Crystal record: Cs2NbSbO6 (Fm-3m)

Cs2NbSbO6 was modelled from CsSbO3 (Pm-3m; itself a randomly generated crystal) by replacing 50% of the Sb by Nb in an ordered pattern.

r2SCAN: meta-GGA DFT (VASP), gave the structure
HSE06: hybrid DFT (VASP), at the r2SCAN geometry
PBEsol: plane-wave DFT (VASP), relaxed for itself
MACE-MPA-0: machine-learned potential, relaxed for itself

Computing times, on virtual CPUs of a shared Intel Xeon server
Method | k-points | One run
r2SCAN (VASP) | 5×5×5 | not given
PBEsol (VASP) | 5×5×5 | not given
rSCAN (GPAW) | 5×5×5 | 5.4 min on 2 CPUs
HSE06 (VASP) | 3×3×3 | not given
MACE-MPA-0 | n/a | under 1 s on 1 CPU
One run is the wall time to compute the 10-atom cell from scratch, at fixed geometry with those k-points, plus any analysis of its bands, orbitals and charges, which differs between methods.

A machine-learned potential finds that this structure, once disturbed, distorts and gains at least 111 meV per atom.

data_Cs2NbSbO6
_symmetry_space_group_name_H-M 'Fm-3m'
_symmetry_Int_Tables_number 225
_cell_length_a 8.235
_cell_length_b 8.235
_cell_length_c 8.235
_cell_angle_alpha 90
_cell_angle_beta 90
_cell_angle_gamma 90
loop_
_atom_site_label
_atom_site_fract_x
_atom_site_fract_y
_atom_site_fract_z
O1 0 0 0.2486
Nb1 0 0 0
Sb1 0 0 0.5
Cs1 0.25 0.25 0.25

Nb has 6 O at 2.05 Å; Sb has 6 O at 2.07 Å.

Band gap (eV): r2SCAN gives 1.76, HSE06 gives 2.66, PBEsol gives 1.31
Formation energy (eV/atom): r2SCAN gives −2.012, PBEsol gives −1.927, MACE-MPA-0 gives −1.874
Volume per atom (Å³): r2SCAN gives 13.96, PBEsol gives 13.81, MACE-MPA-0 gives 14.53
Mean static permittivity: PBEsol gives 43.7
Bulk modulus (GPa): r2SCAN gives 166, PBEsol gives 162, MACE-MPA-0 gives 134
Harmonic-mean electron mass (m_e): r2SCAN gives 0.322, PBEsol gives 0.327
Long-wavelength refractive index: PBEsol gives 2.43

In r2SCAN the valence edge is mainly O p and Cs p; the conduction edge is mainly Nb d and Sb s.

At 0 K, PBEsol finds no imaginary vibration at the zone centre.